Computed properties of Sr2MgPb3 (Cm)

This crystal was built from Sr2MgIn3 (Cm; itself a constructed crystal) by replacing In by Pb.

Structure relaxed by r2SCAN in our DFT code. Relaxed separately: the hybrid HSE06 (our DFT code), PBEsol (our DFT code) and the machine-learned potential MACE-MPA-0.

Computing times, on virtual CPUs of a shared AMD EPYC server
Method | k-points | One run
r2SCAN (our DFT code) | 9×9×7 | 3.9 min on 1 CPU
r2SCAN (VASP) | 9×9×7 | not given
PBEsol (our DFT code) | 9×9×7 | 2.1 min on 1 CPU
r2SCAN+rVV10 (our DFT code) | 9×9×7 | 2.1 min on 1 CPU
HSE06 (our DFT code) | 9×9×7 | 80 s on 12 CPUs
MACE-MPA-0 | n/a | under 1 s on 1 CPU
One run is the wall time to compute the 6-atom cell from scratch, at fixed geometry with those k-points, plus any analysis of its bands, orbitals and charges, which differs between methods.

Monoclinic, Cm (No. 8), with a = 12.089 Å, b = 4.929 Å, c = 8.099 Å, β = 126.0°
Mg 2a (0.6267, 0, 0.779)
Sr 2a (0.0069, 0, 0.014), 2a (0.8971, 0, 0.393)
Pb 2a (0.6131, 0, 0.395), 2a (0.3143, 0, 0.636), 2a (0.2748, 0, 0.991)

At 0 K, MACE-MPA-0 finds no imaginary vibration in a supercell of 48 atoms.

Property | r2SCAN | HSE06 | PBEsol | MACE-MPA-0
Formation energy (eV/atom) | −0.517 | −0.454 | −0.426 | −0.384
Volume per atom (Å³) | 32.54 | 32.66 | 31.52 | 33.39
Bulk modulus (GPa) | n/a | n/a | n/a | 26

It has no band gap in r2SCAN. It has none in HSE06 either.